Relaxed structures from a DFT study of interstitial Cu at the Σ7 (321)[-111] symmetric tilt grain boundary in diamond-cubic Si

They can include metastable forms and reference structures, such as a clean host or a free molecule. Learned potentials proposed many of the starting structures, and made any amorphous part.

A periodic cell (CuSi252, net moment 0.3 μB), relaxed in r2SCAN:
253
Lattice="12.5729 -5.8805 0 3.1432 11.7609 0 0 0 30.6674" pbc="T T T"
Si 6.678 -1.771 0.159
Si 3.535 4.109 0.159
Si 12.965 4.109 0.161
Si 5.881 0.254 0.956
Si 2.737 6.134 0.955
Si 12.167 6.135 0.956
Si 3.559 0.429 1.092
Si 12.989 0.429 1.094
Si 9.845 6.31 1.093
Si 13.012 -3.332 1.235
Si 9.87 2.548 1.236
Si 6.726 8.427 1.235
Si 2.775 2.525 1.687
Si 12.205 2.525 1.69
Si 9.062 8.406 1.688
Si 9.793 -1.373 2.042
Si 6.649 4.506 2.04
Si 3.507 10.388 2.041
Si 12.125 -1.38 2.212
Si 8.981 4.501 2.21
Si 5.839 10.38 2.21
Si 12.256 -5.075 2.735
Si 9.114 0.805 2.736
Si 5.97 6.684 2.734
Si 6.788 0.823 2.991
Si 3.644 6.702 2.99
Si 13.074 6.704 2.991
Si 9.046 -2.964 3.62
Si 5.903 2.916 3.618
Si 2.76 8.797 3.617
Si 6.699 -2.932 3.811
Si 3.556 2.947 3.809
Si 12.986 2.948 3.813
Si 3.559 -0.887 4.37
Si 12.987 -0.886 4.373
Si 5.929 -0.824 4.444
Si 9.843 4.995 4.37
Si 2.784 5.054 4.441
Si 12.213 5.056 4.441
Si 0.435 1.224 4.997
Si 9.866 1.223 4.999
Si 6.721 7.101 4.997
Si 2.774 1.204 5.152
Si 12.205 1.205 5.157
Si 9.061 7.086 5.154
Si 12.221 -2.573 5.808
Si 9.861 -2.529 5.789
Si 9.076 3.307 5.803
Si 6.717 3.351 5.785
Si 3.575 9.23 5.784
Si 5.936 9.185 5.803
Si 9.073 -0.436 6.517
Si 5.927 5.442 6.513
Si 15.357 5.442 6.508
Si 6.714 -0.413 6.603
Si 3.568 5.464 6.599
Si 12.998 5.469 6.598
Si 9.065 -4.184 7.275
Si 3.566 1.639 7.323
Si 12.998 1.643 7.329
Si 5.922 1.696 7.272
Si 9.853 7.524 7.325
Si 2.779 7.574 7.267
Si 5.932 -2.116 8.023
Si 13.004 -2.15 7.995
Si 9.859 3.733 7.988
Si 2.784 3.759 8.018
Si 12.212 3.766 8.016
Si 6.721 9.607 7.989
Si 2.787 -0.068 8.746
Si 0.427 -0.043 8.719
Si 9.862 -0.039 8.729
Si 6.713 5.838 8.725
Si 12.223 -0.059 8.764
Si 9.074 5.82 8.752
Si 9.851 -3.757 9.446
Si 12.21 -3.833 9.431
Si 6.708 2.123 9.442
Si 9.066 2.054 9.426
Si 5.926 7.932 9.432
Si 3.568 7.998 9.434
Si 6.715 -1.677 10.2
Si 3.569 4.196 10.193
Si 5.913 4.197 10.247
Si 12.988 4.206 10.193
Si 2.763 10.069 10.228
Si 9.064 -1.683 10.25
Si 3.585 0.353 10.92
Si 13.017 0.359 10.949
Si 5.944 0.459 10.898
Si 9.867 6.244 10.93
Si 2.804 6.332 10.887
Si 12.225 6.343 10.905
Si 12.98 -3.431 11.607
Si 2.777 2.453 11.564
Si 9.832 2.47 11.599
Si 12.2 2.47 11.569
Si 6.71 8.348 11.602
Si 9.077 8.35 11.584
Si 9.009 4.547 12.344
Si 5.88 10.422 12.342
Si 12.168 -1.353 12.357
Si 3.553 10.5 12.443
Si 9.843 -1.268 12.481
Si 6.683 4.613 12.479
Si 3.63 6.795 13.047
Si 6.731 0.923 13.077
Si 13.017 6.819 13.082
Si 12.23 -5.029 13.179
Si 9.088 0.86 13.158
Si 5.984 6.751 13.183
Si 6.851 -2.996 13.688
Si 3.721 2.8 13.664
Si 13.113 2.967 13.654
Si 9.136 -2.892 14.061
Si 5.999 2.973 14.057
Si 2.877 8.913 14.081
Si 5.902 -0.94 14.18
Si 2.814 4.879 14.165
Si 12.15 4.989 14.213
Cu 14.175 1.001 14.429
Si 13.079 -1.672 14.468
Si 3.631 -1.649 14.459
Si 9.891 4.238 14.465
Si 12.991 -3.98 15.181
Si 9.835 1.932 15.152
Si 6.73 7.813 15.181
Si 2.731 1.763 15.494
Si 12.143 1.811 15.514
Si 9.038 7.666 15.497
Si 3.543 -0.253 16.296
Si 12.949 -0.261 16.293
Si 9.82 5.637 16.3
Si 5.866 -0.421 16.424
Si 2.715 5.457 16.418
Si 12.142 5.471 16.454
Si 8.99 -2.533 16.572
Si 5.843 3.341 16.567
Si 2.709 9.237 16.599
Si 6.654 -2.513 17.026
Si 3.506 3.352 17.015
Si 12.946 3.38 17.041
Si 12.202 -4.51 17.392
Si 9.064 1.383 17.375
Si 5.92 7.257 17.383
Si 6.731 1.387 17.543
Si 9.872 -4.483 17.561
Si 3.591 7.26 17.551
Si 9.743 -0.793 18.075
Si 6.593 5.08 18.077
Si 3.457 10.968 18.108
Si 2.641 -0.816 18.336
Si 8.918 5.064 18.335
Si 12.064 -0.813 18.356
Si 12.954 -2.912 18.96
Si 9.809 2.971 18.957
Si 6.669 8.85 18.959
Si 2.728 2.94 19.144
Si 9.016 8.82 19.149
Si 12.154 2.94 19.156
Si 5.874 0.894 19.709
Si 2.732 6.772 19.713
Si 12.154 6.774 19.718
Si 3.504 0.834 19.781
Si 12.933 0.837 19.791
Si 9.784 6.712 19.785
Si 8.994 -1.214 20.339
Si 5.85 4.662 20.341
Si 15.28 4.662 20.359
Si 6.654 -1.199 20.494
Si 3.511 4.679 20.493
Si 12.94 4.683 20.499
Si 9.781 -3.298 21.148
Si 12.142 -3.343 21.129
Si 8.999 2.536 21.127
Si 6.639 2.579 21.147
Si 5.858 8.416 21.129
Si 3.498 8.458 21.152
Si 0.36 0.447 21.863
Si 2.72 0.421 21.941
Si 9.789 0.444 21.854
Si 12.148 0.42 21.947
Si 6.645 6.323 21.856
Si 9.004 6.3 21.944
Si 12.939 -1.691 22.616
Si 9.794 4.19 22.614
Si 6.652 10.072 22.614
Si 5.865 -1.637 22.667
Si 2.721 4.24 22.666
Si 12.15 4.243 22.67
Si 8.999 -3.725 23.333
Si 5.856 2.153 23.332
Si 2.713 8.031 23.335
Si 3.502 2.12 23.366
Si 12.932 2.122 23.368
Si 9.788 8.002 23.365
Si 9.005 0.048 24.067
Si 6.644 0.067 24.095
Si 3.5 5.944 24.095
Si 5.862 5.927 24.068
Si 12.93 5.948 24.095
Si 15.292 5.929 24.073
Si 12.152 -2.119 24.786
Si 9.793 -2.046 24.772
Si 6.65 3.832 24.771
Si 9.009 3.762 24.784
Si 5.866 9.643 24.784
Si 3.507 9.713 24.772
Si 2.724 1.684 25.545
Si 12.154 1.685 25.547
Si 9.01 7.565 25.545
Si 12.947 -4.19 25.594
Si 9.804 1.69 25.592
Si 6.661 7.57 25.591
Si 3.487 -0.457 26.243
Si 12.917 -0.456 26.244
Si 9.774 5.425 26.243
Si 5.846 -0.355 26.271
Si 2.702 5.524 26.272
Si 12.132 5.527 26.272
Si 6.649 -2.457 26.924
Si 9.019 -2.453 26.944
Si 3.506 3.423 26.925
Si 5.876 3.426 26.943
Si 12.936 3.425 26.925
Si 2.733 9.306 26.944
Si 9.84 -4.534 27.685
Si 6.697 1.345 27.685
Si 3.554 7.225 27.685
Si 12.166 -4.608 27.822
Si 9.023 1.273 27.821
Si 5.88 7.153 27.82
Si 2.696 -0.921 28.421
Si 12.126 -0.92 28.422
Si 8.982 4.96 28.421
Si 9.767 -0.853 28.512
Si 6.624 5.027 28.511
Si 3.481 10.907 28.512
Si 2.577 3.003 29.021
Si 12.007 3.004 29.023
Si 8.864 8.885 29.021
Si 12.867 -2.972 29.395
Si 9.724 2.908 29.394
Si 6.581 8.788 29.394
Si 3.522 0.947 29.517
Si 12.952 0.948 29.519
Si 9.808 6.829 29.518
Si 5.792 1.659 29.795
Si 2.649 7.54 29.796
Si 12.078 7.54 29.795
Si 8.987 -1.917 30.504
Si 5.844 3.963 30.503
Si 2.701 9.844 30.504

A periodic cell (CuSi252, net moment 1 μB), relaxed in r2SCAN:
253
Lattice="12.5729 -5.8805 0 3.1432 11.7609 0 0 0 30.6674" pbc="T T T"
Si 6.675 -1.773 0.156
Si 3.533 4.107 0.154
Si 12.962 4.108 0.157
Si 5.877 0.252 0.952
Si 2.734 6.132 0.951
Si 12.163 6.133 0.954
Si 3.556 0.427 1.088
Si 12.986 0.429 1.09
Si 9.842 6.308 1.09
Si 13.009 -3.332 1.226
Si 9.867 2.546 1.232
Si 6.723 8.422 1.226
Si 2.772 2.524 1.681
Si 12.203 2.525 1.685
Si 9.059 8.403 1.684
Si 9.79 -1.376 2.038
Si 6.647 4.503 2.037
Si 3.504 10.385 2.034
Si 12.123 -1.381 2.206
Si 8.979 4.498 2.208
Si 5.836 10.374 2.199
Si 12.253 -5.075 2.719
Si 9.11 0.802 2.731
Si 5.968 6.681 2.729
Si 6.785 0.819 2.987
Si 3.642 6.7 2.985
Si 13.072 6.701 2.987
Si 9.043 -2.967 3.614
Si 5.902 2.913 3.614
Si 2.757 8.795 3.611
Si 6.697 -2.937 3.807
Si 3.555 2.944 3.803
Si 12.984 2.947 3.808
Si 3.556 -0.897 4.357
Si 12.985 -0.888 4.367
Si 5.926 -0.83 4.438
Si 9.843 4.993 4.368
Si 2.783 5.051 4.435
Si 12.213 5.054 4.441
Si 0.433 1.224 4.975
Si 9.863 1.219 4.994
Si 6.72 7.098 4.992
Si 2.773 1.192 5.133
Si 12.202 1.203 5.149
Si 9.059 7.083 5.152
Si 12.218 -2.578 5.798
Si 9.858 -2.534 5.782
Si 6.719 3.347 5.781
Si 9.078 3.304 5.801
Si 3.573 9.228 5.777
Si 5.933 9.181 5.797
Si 9.07 -0.442 6.51
Si 5.927 5.438 6.509
Si 15.355 5.447 6.481
Si 6.711 -0.419 6.597
Si 3.569 5.46 6.593
Si 12.997 5.467 6.601
Si 9.063 -4.186 7.272
Si 3.57 1.627 7.297
Si 12.994 1.641 7.32
Si 5.924 1.692 7.264
Si 9.85 7.519 7.324
Si 2.775 7.57 7.258
Si 5.927 -2.12 8.022
Si 13.002 -2.15 7.983
Si 2.783 3.738 7.988
Si 9.86 3.727 7.989
Si 12.214 3.759 8.021
Si 6.716 9.604 7.983
Si 2.801 -0.063 8.74
Si 9.856 -0.05 8.723
Si 12.216 -0.062 8.747
Si 0.447 -0.002 8.665
Si 6.711 5.831 8.722
Si 9.073 5.814 8.753
Si 9.849 -3.762 9.442
Si 12.208 -3.82 9.427
Si 9.066 2.043 9.423
Si 6.709 2.11 9.437
Si 5.927 7.926 9.427
Si 3.567 7.99 9.426
Si 6.705 -1.686 10.203
Si 3.581 4.122 10.157
Si 5.924 4.181 10.243
Si 12.996 4.202 10.201
Si 2.793 10.12 10.19
Si 9.055 -1.69 10.25
Si 3.583 0.343 10.927
Si 13.014 0.344 10.93
Si 5.943 0.454 10.904
Si 9.869 6.232 10.932
Si 2.824 6.258 10.854
Si 12.228 6.341 10.907
Si 12.983 -3.433 11.604
Si 2.779 2.439 11.585
Si 9.808 2.452 11.606
Si 12.191 2.459 11.606
Si 6.699 8.33 11.6
Si 9.069 8.336 11.585
Cu 14.726 2.543 11.808
Si 5.875 10.407 12.34
Si 12.159 -1.352 12.352
Si 9.012 4.539 12.352
Si 9.832 -1.273 12.482
Si 6.685 4.608 12.48
Si 3.551 10.478 12.472
Si 6.726 0.921 13.087
Si 3.586 6.801 13.059
Si 13.017 6.807 13.086
Si 12.231 -5.034 13.173
Si 9.086 0.851 13.183
Si 5.942 6.737 13.166
Si 6.843 -3.002 13.687
Si 3.702 2.889 13.681
Si 13.16 2.891 13.722
Si 9.128 -2.904 14.06
Si 5.985 2.977 14.058
Si 2.908 8.864 14.132
Si 5.894 -0.947 14.183
Si 2.747 4.946 14.173
Si 12.195 4.942 14.188
Si 3.623 -1.657 14.461
Si 13.057 -1.665 14.467
Si 9.929 4.219 14.46
Si 13.009 -3.973 15.174
Si 9.882 1.917 15.172
Si 6.714 7.802 15.169
Si 2.747 1.782 15.491
Si 12.193 1.766 15.511
Si 9.026 7.653 15.491
Si 12.984 -0.261 16.298
Si 3.534 -0.249 16.29
Si 9.832 5.629 16.287
Si 5.858 -0.429 16.426
Si 2.732 5.471 16.42
Si 12.154 5.457 16.431
Si 8.984 -2.545 16.573
Si 5.844 3.337 16.57
Si 2.701 9.266 16.672
Si 6.646 -2.525 17.021
Si 3.507 3.369 17.019
Si 12.935 3.364 17.047
Si 12.206 -4.501 17.392
Si 9.064 1.378 17.377
Si 5.913 7.261 17.379
Si 6.729 1.381 17.542
Si 9.873 -4.496 17.552
Si 3.582 7.276 17.564
Si 9.744 -0.8 18.072
Si 6.598 5.083 18.071
Si 3.454 10.984 18.148
Si 2.64 -0.811 18.337
Si 12.07 -0.814 18.335
Si 8.925 5.063 18.325
Si 12.954 -2.907 18.962
Si 9.801 2.968 18.962
Si 6.667 8.852 18.956
Si 2.729 2.942 19.145
Si 9.014 8.817 19.147
Si 12.144 2.94 19.163
Si 5.873 0.893 19.709
Si 2.726 6.769 19.718
Si 12.156 6.772 19.713
Si 3.504 0.835 19.782
Si 12.928 0.834 19.786
Si 9.786 6.709 19.78
Si 8.993 -1.217 20.337
Si 5.848 4.663 20.337
Si 15.28 4.677 20.386
Si 6.653 -1.201 20.491
Si 3.509 4.678 20.499
Si 12.938 4.683 20.502
Si 9.781 -3.3 21.145
Si 12.142 -3.344 21.132
Si 8.993 2.535 21.13
Si 6.635 2.58 21.145
Si 5.855 8.416 21.126
Si 3.495 8.46 21.152
Si 2.718 0.421 21.943
Si 9.787 0.443 21.854
Si 12.146 0.419 21.944
Si 0.358 0.453 21.885
Si 6.644 6.323 21.852
Si 9.002 6.298 21.94
Si 12.936 -1.69 22.616
Si 9.792 4.189 22.615
Si 6.651 10.07 22.612
Si 5.863 -1.639 22.663
Si 2.719 4.239 22.669
Si 12.147 4.244 22.671
Si 8.998 -3.726 23.33
Si 5.853 2.153 23.331
Si 2.712 8.033 23.334
Si 3.5 2.119 23.368
Si 12.93 2.122 23.365
Si 9.787 8 23.361
Si 9.003 0.046 24.066
Si 6.642 0.065 24.091
Si 3.499 5.945 24.094
Si 5.86 5.926 24.064
Si 12.928 5.949 24.097
Si 15.29 5.933 24.087
Si 12.15 -2.119 24.786
Si 9.792 -2.048 24.77
Si 6.649 3.832 24.769
Si 9.006 3.761 24.784
Si 5.864 9.642 24.782
Si 3.506 9.713 24.773
Si 2.722 1.682 25.546
Si 12.152 1.685 25.543
Si 9.009 7.564 25.541
Si 12.946 -4.187 25.604
Si 9.802 1.689 25.589
Si 6.659 7.569 25.587
Si 3.485 -0.459 26.242
Si 12.915 -0.455 26.241
Si 9.771 5.423 26.241
Si 5.844 -0.356 26.268
Si 2.7 5.524 26.27
Si 12.129 5.527 26.272
Si 6.647 -2.458 26.921
Si 9.018 -2.455 26.942
Si 3.505 3.423 26.922
Si 5.875 3.425 26.941
Si 12.934 3.424 26.922
Si 2.731 9.306 26.943
Si 9.838 -4.536 27.685
Si 6.695 1.344 27.681
Si 3.552 7.224 27.683
Si 12.163 -4.607 27.827
Si 9.02 1.271 27.818
Si 5.877 7.151 27.815
Si 2.694 -0.923 28.42
Si 12.123 -0.92 28.419
Si 8.98 4.959 28.42
Si 9.765 -0.854 28.51
Si 6.622 5.026 28.509
Si 3.479 10.907 28.511
Si 2.575 3.002 29.017
Si 12.004 3.003 29.019
Si 8.862 8.882 29.017
Si 12.865 -2.97 29.393
Si 9.722 2.906 29.391
Si 6.579 8.784 29.389
Si 3.52 0.946 29.514
Si 12.949 0.948 29.515
Si 9.806 6.827 29.515
Si 5.79 1.658 29.791
Si 2.647 7.538 29.792
Si 12.075 7.539 29.795
Si 8.984 -1.918 30.501
Si 5.841 3.961 30.5
Si 2.697 9.841 30.5

A periodic cell (CuSi252, net moment 1 μB), relaxed in r2SCAN:
253
Lattice="12.5729 -5.8805 0 3.1432 11.7609 0 0 0 30.6674" pbc="T T T"
Si 6.673 -1.771 0.161
Si 3.531 4.109 0.162
Si 12.96 4.11 0.162
Si 5.875 0.254 0.957
Si 2.732 6.133 0.957
Si 12.161 6.135 0.957
Si 3.553 0.429 1.093
Si 12.984 0.431 1.096
Si 9.84 6.309 1.094
Si 13.009 -3.328 1.241
Si 9.865 2.548 1.236
Si 6.721 8.425 1.234
Si 2.772 2.525 1.69
Si 12.201 2.527 1.69
Si 9.057 8.405 1.689
Si 9.788 -1.374 2.043
Si 6.645 4.505 2.042
Si 3.502 10.387 2.041
Si 12.12 -1.377 2.215
Si 8.977 4.5 2.211
Si 5.834 10.378 2.206
Si 12.251 -5.075 2.731
Si 9.107 0.804 2.736
Si 5.965 6.683 2.735
Si 6.782 0.821 2.992
Si 3.639 6.701 2.991
Si 13.069 6.702 2.991
Si 9.041 -2.966 3.619
Si 5.899 2.914 3.619
Si 2.754 8.796 3.616
Si 6.694 -2.935 3.812
Si 3.553 2.946 3.811
Si 12.981 2.948 3.813
Si 3.553 -0.892 4.365
Si 12.982 -0.886 4.374
Si 5.922 -0.828 4.443
Si 9.839 4.993 4.372
Si 2.78 5.053 4.442
Si 12.209 5.056 4.444
Si 0.43 1.222 4.989
Si 9.86 1.22 4.999
Si 6.717 7.099 4.998
Si 2.77 1.197 5.146
Si 12.199 1.205 5.157
Si 9.056 7.084 5.156
Si 12.215 -2.578 5.803
Si 9.855 -2.534 5.787
Si 6.713 3.346 5.787
Si 9.073 3.304 5.804
Si 3.569 9.228 5.782
Si 5.929 9.183 5.802
Si 9.065 -0.442 6.513
Si 5.923 5.438 6.513
Si 15.353 5.443 6.501
Si 6.707 -0.418 6.601
Si 3.564 5.46 6.599
Si 12.994 5.465 6.602
Si 9.061 -4.187 7.276
Si 3.562 1.629 7.314
Si 12.992 1.64 7.328
Si 5.917 1.691 7.271
Si 9.848 7.52 7.328
Si 2.775 7.572 7.266
Si 12.999 -2.156 7.989
Si 5.924 -2.12 8.025
Si 2.781 3.746 8.008
Si 9.856 3.727 7.99
Si 12.21 3.762 8.022
Si 6.713 9.606 7.988
Si 2.784 -0.067 8.749
Si 0.422 -0.043 8.707
Si 9.85 -0.049 8.724
Si 6.709 5.832 8.725
Si 12.211 -0.069 8.751
Si 9.07 5.814 8.754
Si 9.848 -3.763 9.447
Si 12.207 -3.835 9.43
Si 9.061 2.046 9.427
Si 6.705 2.116 9.441
Si 5.92 7.926 9.427
Si 3.562 7.994 9.432
Si 6.704 -1.685 10.205
Si 3.561 4.173 10.181
Si 5.91 4.187 10.247
Si 12.989 4.194 10.2
Si 2.767 10.074 10.218
Si 9.053 -1.69 10.252
Si 13.01 0.347 10.927
Si 3.585 0.352 10.927
Si 5.943 0.456 10.904
Si 9.869 6.233 10.932
Si 2.795 6.306 10.861
Si 12.228 6.334 10.905
Si 12.98 -3.433 11.606
Si 9.836 2.449 11.598
Si 2.778 2.451 11.583
Si 12.203 2.452 11.577
Si 6.697 8.332 11.599
Si 9.066 8.336 11.585
Si 12.16 -1.351 12.347
Si 9.019 4.529 12.343
Si 5.874 10.414 12.334
Si 3.549 10.483 12.432
Si 9.835 -1.275 12.482
Si 6.695 4.603 12.477
Si 3.591 6.762 13.02
Si 6.733 0.919 13.087
Si 13.02 6.796 13.086
Si 12.236 -5.041 13.171
Si 9.094 0.853 13.176
Si 5.947 6.727 13.162
Si 6.846 -3.002 13.685
Si 3.703 2.873 13.685
Si 13.147 2.866 13.667
Si 2.867 8.808 13.944
Si 9.131 -2.91 14.056
Si 5.987 2.973 14.055
Si 5.896 -0.946 14.183
Si 2.757 4.931 14.172
Si 12.202 4.922 14.182
Si 3.623 -1.655 14.454
Si 13.062 -1.672 14.461
Si 9.929 4.22 14.454
Si 13.01 -3.979 15.172
Si 9.887 1.918 15.168
Si 6.718 7.8 15.16
Si 2.747 1.774 15.497
Si 12.202 1.762 15.483
Si 9.029 7.651 15.489
Si 3.531 -0.26 16.293
Si 12.981 -0.263 16.289
Si 9.834 5.626 16.283
Si 5.855 -0.433 16.428
Si 2.728 5.465 16.416
Si 12.159 5.463 16.423
Si 2.76 9.282 16.469
Si 8.985 -2.545 16.568
Si 5.846 3.334 16.566
Si 6.648 -2.527 17.02
Si 3.511 3.367 17.019
Si 12.959 3.37 16.996
Si 12.206 -4.513 17.39
Si 9.063 1.372 17.369
Si 5.925 7.265 17.372
Si 9.876 -4.494 17.548
Si 6.728 1.377 17.543
Si 3.593 7.291 17.513
Si 9.745 -0.803 18.072
Si 6.596 5.082 18.066
Si 3.451 10.956 18.116
Si 2.635 -0.826 18.339
Si 12.072 -0.823 18.328
Si 8.922 5.07 18.321
Cu 14.648 3.027 18.786
Si 12.955 -2.917 18.963
Si 9.776 2.969 18.954
Si 6.671 8.847 18.958
Si 2.73 2.929 19.141
Si 12.13 2.942 19.144
Si 9.018 8.816 19.147
Si 5.872 0.889 19.71
Si 2.746 6.736 19.719
Si 12.157 6.775 19.709
Si 3.5 0.825 19.784
Si 12.925 0.826 19.786
Si 9.787 6.709 19.781
Si 8.995 -1.217 20.337
Si 5.863 4.66 20.337
Si 15.305 4.732 20.421
Si 6.655 -1.202 20.494
Si 3.528 4.642 20.51
Si 12.943 4.688 20.507
Si 9.782 -3.301 21.148
Si 12.142 -3.332 21.137
Si 8.996 2.535 21.133
Si 6.637 2.575 21.148
Si 5.861 8.417 21.127
Si 3.5 8.465 21.159
Si 9.788 0.442 21.855
Si 0.377 0.495 21.94
Si 6.645 6.323 21.856
Si 9.004 6.3 21.942
Si 2.731 0.427 21.954
Si 12.147 0.426 21.952
Si 12.937 -1.683 22.623
Si 9.792 4.192 22.617
Si 6.65 10.071 22.617
Si 5.864 -1.637 22.667
Si 2.72 4.24 22.681
Si 12.147 4.247 22.677
Si 8.998 -3.723 23.334
Si 5.859 2.158 23.338
Si 2.708 8.038 23.342
Si 3.507 2.123 23.38
Si 12.928 2.127 23.373
Si 9.787 8.002 23.366
Si 9.004 0.049 24.069
Si 6.642 0.067 24.096
Si 5.862 5.929 24.069
Si 15.289 5.944 24.119
Si 3.501 5.951 24.099
Si 12.928 5.954 24.102
Si 12.151 -2.115 24.793
Si 9.792 -2.045 24.774
Si 6.652 3.836 24.776
Si 9.009 3.764 24.788
Si 5.865 9.644 24.787
Si 3.507 9.718 24.78
Si 9.009 7.566 25.546
Si 12.946 -4.179 25.626
Si 2.722 1.685 25.556
Si 9.802 1.692 25.594
Si 12.151 1.688 25.551
Si 6.659 7.572 25.593
Si 3.485 -0.457 26.249
Si 12.915 -0.452 26.249
Si 9.772 5.427 26.247
Si 5.844 -0.354 26.273
Si 2.7 5.528 26.275
Si 12.129 5.53 26.277
Si 6.647 -2.456 26.926
Si 9.018 -2.452 26.946
Si 3.505 3.426 26.93
Si 5.875 3.428 26.947
Si 12.934 3.428 26.928
Si 2.731 9.309 26.95
Si 9.838 -4.532 27.69
Si 6.694 1.346 27.686
Si 3.552 7.227 27.689
Si 12.163 -4.6 27.844
Si 9.02 1.274 27.823
Si 5.877 7.153 27.822
Si 2.693 -0.921 28.426
Si 12.123 -0.918 28.427
Si 8.979 4.96 28.424
Si 9.765 -0.852 28.515
Si 6.621 5.028 28.515
Si 3.479 10.91 28.518
Si 2.572 3.005 29.025
Si 12.003 3.006 29.024
Si 8.86 8.885 29.022
Si 12.863 -2.967 29.409
Si 9.721 2.908 29.396
Si 6.578 8.787 29.396
Si 3.518 0.949 29.519
Si 12.948 0.951 29.521
Si 9.804 6.829 29.519
Si 5.788 1.66 29.797
Si 2.646 7.54 29.799
Si 12.073 7.542 29.798
Si 8.982 -1.916 30.506
Si 5.84 3.963 30.505
Si 2.696 9.843 30.506
